Relaxed point defects in HfSe2 (P-3m1)

Each is one defect in a periodic cell, named by the atoms that it adds and removes. Nearby atoms may have rearranged, and its site needn't be the most stable one. Unless it was free, the lattice is the bulk crystal's, which may come from another functional.

One Se vacancy (Hf24Se47), relaxed in HSE06+D3(BJ):
71
Lattice="0 0 11.9634 11.1138 6.4166 11.9634 -11.1138 6.4166 11.9634" pbc="T T T"
Se -1.847 1.073 4.377
Se 1.847 1.073 4.377
Se -3.699 2.137 7.534
Se 0 2.139 7.523
Se 3.699 2.137 7.534
Se -3.827 4.348 10.294
Se 3.827 4.348 10.294
Se -1.785 1.109 10.44
Se 1.785 1.109 10.44
Se 0 4.199 10.44
Hf -2.104 3.353 11.779
Hf 2.104 3.353 11.779
Hf 0 6.387 11.961
Se -3.657 2.188 13.5
Se 3.657 2.188 13.5
Se -1.871 5.281 13.5
Se 1.871 5.281 13.5
Se -5.598 5.371 13.55
Se 5.598 5.371 13.55
Se 0 4.271 16.341
Se -3.712 4.282 16.363
Se 3.712 4.282 16.363
Se -5.557 7.491 16.36
Se -1.856 7.483 16.36
Se 1.856 7.483 16.36
Se 5.557 7.491 16.36
Hf -5.561 3.211 17.933
Hf -1.855 3.21 17.923
Hf 1.855 3.21 17.923
Hf 5.561 3.211 17.933
Hf -7.416 6.421 17.917
Hf -3.709 6.418 17.933
Hf 0 6.409 17.917
Hf 3.709 6.418 17.933
Hf 7.416 6.421 17.917
Se -1.848 5.343 19.497
Se 1.848 5.343 19.497
Se -9.262 5.353 19.497
Se -5.569 5.354 19.496
Se 5.569 5.354 19.496
Se 9.262 5.353 19.497
Se 0 8.541 19.496
Se -3.705 8.555 19.504
Se 3.705 8.555 19.504
Se 0 10.553 22.257
Se -5.566 7.5 22.351
Se -1.86 7.471 22.351
Se 1.86 7.471 22.351
Se 5.566 7.5 22.351
Se -3.688 10.696 22.351
Se 3.688 10.696 22.351
Hf 0 12.543 23.742
Hf -7.435 6.431 23.924
Hf 7.435 6.431 23.924
Hf -3.766 6.473 23.945
Hf 3.766 6.473 23.945
Hf -1.87 9.543 23.945
Hf 1.87 9.543 23.945
Hf -5.477 9.65 23.945
Hf 5.477 9.65 23.945
Se 0 8.508 25.514
Se -1.786 11.781 25.463
Se 1.786 11.781 25.463
Se -3.705 8.555 25.56
Se 3.705 8.555 25.56
Se -3.7 10.692 28.324
Se 0 10.686 28.326
Se 3.7 10.692 28.324
Hf -1.852 9.62 29.896
Hf 1.852 9.62 29.896
Hf 0 12.829 29.886

Sc in place of one Hf atom (Hf35ScSe72, charge -1), relaxed in r2SCAN+rVV10:
108
Lattice="11.2552 -6.4982 -6.2071 0 12.9964 -6.2071 11.2552 6.4982 6.2071" pbc="T T T"
Se 11.258 -2.161 -7.769
Se 9.385 1.085 -7.76
Se 13.133 1.084 -7.759
Se 7.506 4.332 -7.764
Se 11.259 4.332 -7.765
Se 15.012 4.332 -7.765
Se 5.634 7.583 -7.76
Se 9.383 7.582 -7.765
Se 13.135 7.582 -7.765
Se 16.884 7.583 -7.759
Se 3.759 10.828 -7.767
Se 7.507 10.829 -7.759
Se 11.259 10.831 -7.763
Se 15.012 10.827 -7.76
Se 18.759 10.829 -7.77
Hf 9.401 -3.281 -6.208
Hf 7.512 -0.009 -6.208
Hf 11.258 -0.013 -6.202
Hf 5.631 3.249 -6.208
Hf 9.381 3.248 -6.209
Hf 13.137 3.248 -6.209
Hf 3.75 6.507 -6.208
Hf 7.506 6.497 -6.209
Hf 11.258 6.497 -6.213
Hf 15.012 6.497 -6.209
Hf 9.382 9.749 -6.208
Hf 13.136 9.749 -6.208
Hf 1.86 9.779 -6.207
Hf 5.621 9.753 -6.201
Hf 16.899 9.754 -6.201
Se 9.377 -1.078 -4.655
Se 13.141 -1.077 -4.656
Se 7.507 2.168 -4.655
Se 11.259 2.167 -4.657
Se 15.01 2.168 -4.654
Se 5.634 5.413 -4.655
Se 9.385 5.416 -4.654
Se 13.132 5.416 -4.655
Se 16.884 5.413 -4.655
Se 3.757 8.656 -4.656
Se 7.508 8.662 -4.656
Se 11.259 8.66 -4.655
Se 15.01 8.662 -4.657
Se 18.76 8.655 -4.654
Se 5.639 11.914 -4.655
Se 9.384 11.911 -4.654
Se 13.132 11.912 -4.655
Se 16.879 11.915 -4.654
Se 11.258 -4.296 -4.645
Se 1.911 11.895 -4.643
Se 20.608 11.896 -4.642
Se 1.91 1.101 -1.565
Se 5.64 1.081 -1.553
Se 9.385 1.085 -1.554
Se 13.132 1.085 -1.552
Se 16.879 1.081 -1.553
Se 20.608 1.101 -1.565
Se 3.758 4.341 -1.552
Se 7.508 4.334 -1.551
Se 11.259 4.336 -1.553
Se 15.009 4.334 -1.553
Se 18.76 4.341 -1.553
Se 5.635 7.583 -1.554
Se 9.385 7.58 -1.553
Se 13.132 7.58 -1.553
Se 16.884 7.583 -1.553
Se 7.507 10.828 -1.553
Se 11.259 10.829 -1.55
Se 15.011 10.828 -1.553
Se 9.378 14.075 -1.552
Se 13.141 14.075 -1.554
Se 11.257 17.292 -1.564
Sc 0.004 0 0
Hf 3.717 0.001 0
Hf 7.496 0 0
Hf 11.258 0 0
Hf 15.023 -0.001 -0.001
Hf 18.801 0 -0.001
Hf 1.86 3.218 -0.001
Hf 5.62 3.242 -0.006
Hf 9.382 3.247 0.001
Hf 13.135 3.248 0.001
Hf 16.897 3.243 -0.007
Hf 3.751 6.49 0
Hf 7.505 6.499 0.001
Hf 11.258 6.498 0.005
Hf 15.012 6.498 0.001
Hf 5.631 9.747 -0.001
Hf 9.381 9.748 0.001
Hf 13.137 9.748 0.001
Hf 7.513 13.006 0
Hf 11.26 13.01 -0.006
Hf 9.401 16.278 0
Se 3.759 2.169 1.56
Se 7.507 2.168 1.552
Se 11.259 2.165 1.555
Se 15.011 2.167 1.551
Se 18.758 2.168 1.56
Se 5.633 5.412 1.552
Se 9.382 5.414 1.557
Se 13.135 5.415 1.557
Se 16.885 5.413 1.552
Se 7.506 8.664 1.557
Se 11.259 8.664 1.557
Se 15.012 8.664 1.556
Se 9.386 11.912 1.551
Se 13.133 11.911 1.552
Se 11.258 15.158 1.561

As in place of one Se atom (AsHf18Se35, charge +1), loosely relaxed in r2SCAN+rVV10:
54
Lattice="11.2552 0 0 5.6276 9.7473 0 0 0 12.4141" pbc="T T T"
Hf 5.586 3.242 0.039
Hf 9.235 3.565 0.042
Hf 3.732 6.466 0.027
Hf 5.825 9.458 0.032
Hf 13.122 9.746 0.153
As 10.953 1.985 1.166
Se 3.644 2.153 1.527
Se 13.077 5.327 1.515
Se 7.429 2.251 1.601
Se 5.633 5.413 1.563
Se 9.386 5.544 1.631
Se 7.621 8.613 1.62
Se 15.044 8.558 1.593
Se 11.273 8.674 1.594
Se 1.869 1.091 4.635
Se 5.626 1.086 4.643
Se 9.388 1.086 4.635
Se 11.259 4.32 4.639
Se 5.626 7.581 4.65
Se 13.135 7.58 4.643
Se 3.753 4.333 4.655
Se 7.505 4.335 4.651
Se 9.385 7.584 4.658
Hf 0.001 0.001 6.202
Hf 3.748 0.006 6.204
Hf 7.503 0 6.191
Hf 1.879 3.247 6.213
Hf 5.631 3.244 6.201
Hf 9.381 3.247 6.202
Hf 7.502 6.5 6.204
Hf 11.261 6.493 6.202
Hf 15.005 6.502 6.206
Se 11.255 8.665 7.748
Se 3.755 2.163 7.764
Se 7.511 2.158 7.764
Se 11.251 2.162 7.768
Se 5.625 5.412 7.753
Se 9.381 5.414 7.753
Se 13.131 5.415 7.764
Se 7.504 8.664 7.757
Se 15.007 8.677 7.765
Se 1.924 0.983 10.807
Se 3.714 4.312 10.808
Se 7.408 4.364 10.818
Se 11.196 4.421 10.817
Se 5.619 7.481 10.805
Se 9.373 7.58 10.837
Se 5.735 1.081 10.882
Se 13.176 7.674 10.892
Se 9.664 1.253 11.299
Hf 3.796 0.011 12.35
Hf 1.869 3.236 12.292
Hf 7.498 6.494 12.403
Hf 11.282 6.529 12.36

As in place of one Se atom (AsHf18Se35, atomic moments summing to 0.6 μB), loosely relaxed in r2SCAN+rVV10:
54
Lattice="11.2552 0 0 5.6276 9.7473 0 0 0 12.4141" pbc="T T T"
Hf 3.748 0.001 0.001
Hf 1.885 3.242 0.023
Hf 11.255 6.487 0.015
Hf 5.637 9.731 0.034
Hf 13.114 9.734 0.027
Hf 9.384 3.261 0.055
As 11.243 2.149 1.537
Se 5.625 5.407 1.544
Se 3.751 2.15 1.571
Se 7.469 2.165 1.564
Se 13.134 5.42 1.557
Se 9.374 5.452 1.58
Se 7.534 8.648 1.572
Se 14.994 8.63 1.561
Se 11.251 8.657 1.568
Se 1.864 1.093 4.635
Se 5.628 1.089 4.637
Se 9.385 1.09 4.638
Se 7.502 4.336 4.65
Se 11.257 4.329 4.634
Se 5.625 7.58 4.645
Se 9.377 7.582 4.64
Se 13.134 7.58 4.645
Se 3.751 4.338 4.651
Hf 3.751 0.003 6.187
Hf 7.499 0.002 6.188
Hf 5.626 3.251 6.199
Hf 9.382 3.253 6.196
Hf 13.13 3.253 6.201
Hf 3.755 6.501 6.205
Hf 7.503 6.504 6.199
Hf 11.252 6.498 6.191
Hf 16.88 9.745 6.2
Se 3.745 2.161 7.747
Se 7.507 2.165 7.748
Se 7.507 8.673 7.748
Se 11.252 8.666 7.738
Se 11.253 2.164 7.753
Se 5.63 5.414 7.758
Se 9.379 5.418 7.751
Se 13.126 5.419 7.752
Se 15.001 8.673 7.753
Se 3.762 4.335 10.843
Se 1.882 1.066 10.872
Se 5.642 1.075 10.857
Se 9.402 1.104 10.922
Se 7.497 4.332 10.871
Se 11.245 4.33 10.882
Se 5.638 7.565 10.856
Se 9.386 7.581 10.859
Se 13.125 7.59 10.863
Hf 5.623 3.244 12.407
Hf 3.76 6.494 12.396
Hf 7.511 6.497 12.407

As in place of one Se atom (AsHf36Se71, charge -1), relaxed in r2SCAN+rVV10:
108
Lattice="11.2552 -6.4982 -6.2071 0 12.9964 -6.2071 11.2552 6.4982 6.2071" pbc="T T T"
Hf 11.256 6.571 -12.341
Se 9.384 1.084 -7.759
Se 13.127 1.085 -7.76
Se 7.504 4.332 -7.761
Se 11.255 4.331 -7.759
Se 15.006 4.331 -7.761
Se 5.627 7.584 -7.76
Se 9.379 7.583 -7.762
Se 13.132 7.583 -7.762
Se 16.883 7.584 -7.76
Se 3.754 10.834 -7.759
Se 7.502 10.832 -7.758
Se 11.255 10.832 -7.76
Se 15.009 10.832 -7.759
Se 18.756 10.834 -7.758
Se 11.255 -2.153 -7.747
Hf 11.256 -0.017 -6.195
Hf 5.632 3.243 -6.206
Hf 9.378 3.241 -6.203
Hf 13.132 3.241 -6.203
Hf 16.879 3.244 -6.206
Hf 3.748 6.506 -6.206
Hf 7.501 6.496 -6.207
Hf 11.256 6.496 -6.211
Hf 15.01 6.496 -6.207
Hf 9.378 9.749 -6.209
Hf 13.134 9.749 -6.209
Hf 5.62 9.751 -6.202
Hf 16.89 9.75 -6.202
Hf 3.739 13.004 -6.196
Hf 18.772 13.004 -6.196
Hf 9.444 -3.286 -6.132
Hf 13.066 -3.287 -6.132
Se 7.502 2.164 -4.657
Se 15.009 2.165 -4.657
Se 5.626 5.414 -4.654
Se 9.379 5.417 -4.655
Se 13.132 5.417 -4.655
Se 16.885 5.415 -4.654
Se 3.749 8.663 -4.656
Se 7.504 8.662 -4.654
Se 11.256 8.663 -4.656
Se 15.006 8.661 -4.654
Se 18.761 8.662 -4.656
Se 9.382 11.914 -4.654
Se 13.129 11.914 -4.654
As 11.254 -4.333 -4.589
Se 9.375 -1.059 -4.634
Se 13.137 -1.06 -4.634
Se 11.255 2.173 -4.649
Se 1.895 11.897 -4.634
Se 5.634 11.91 -4.648
Se 16.877 11.91 -4.648
Se 20.617 11.897 -4.634
Se 5.626 1.08 -1.553
Se 9.377 1.084 -1.554
Se 13.133 1.084 -1.554
Se 16.884 1.08 -1.552
Se 7.505 4.332 -1.555
Se 11.256 4.333 -1.552
Se 15.006 4.333 -1.555
Se 5.628 7.584 -1.555
Se 9.381 7.583 -1.551
Se 13.129 7.583 -1.551
Se 16.883 7.584 -1.555
Se 7.503 10.832 -1.551
Se 11.255 10.83 -1.552
Se 15.007 10.832 -1.551
Se 9.378 14.081 -1.555
Se 13.132 14.081 -1.555
Se 1.886 1.077 -1.539
Se 20.625 1.078 -1.538
Se 3.735 4.325 -1.545
Se 18.774 4.325 -1.546
Se 11.255 17.346 -1.544
Hf 7.497 0.005 0.004
Hf 11.255 0.006 0
Hf 15.013 0.005 0.004
Hf 9.372 3.249 0.001
Hf 13.139 3.25 0.001
Hf 5.597 3.252 -0.011
Hf 16.913 3.253 -0.01
Hf 3.739 6.472 -0.011
Hf 7.497 6.495 -0.004
Hf 11.255 6.494 0.003
Hf 15.014 6.495 -0.004
Hf 18.772 6.472 -0.011
Hf 9.376 9.75 0.002
Hf 13.135 9.75 0.002
Hf 7.508 13.005 0.001
Hf 11.255 13.005 -0.005
Hf 9.396 16.271 -0.009
Hf 13.114 16.271 -0.009
Se 7.504 2.17 1.549
Se 15.006 2.169 1.549
Se 3.777 2.16 1.571
Se 11.256 2.168 1.554
Se 18.733 2.16 1.571
Se 5.626 5.414 1.552
Se 9.376 5.416 1.555
Se 13.135 5.416 1.555
Se 16.885 5.415 1.552
Se 7.503 8.661 1.554
Se 11.255 8.664 1.554
Se 15.008 8.661 1.554
Se 9.382 11.916 1.554
Se 13.129 11.916 1.554
Se 11.255 15.164 1.553
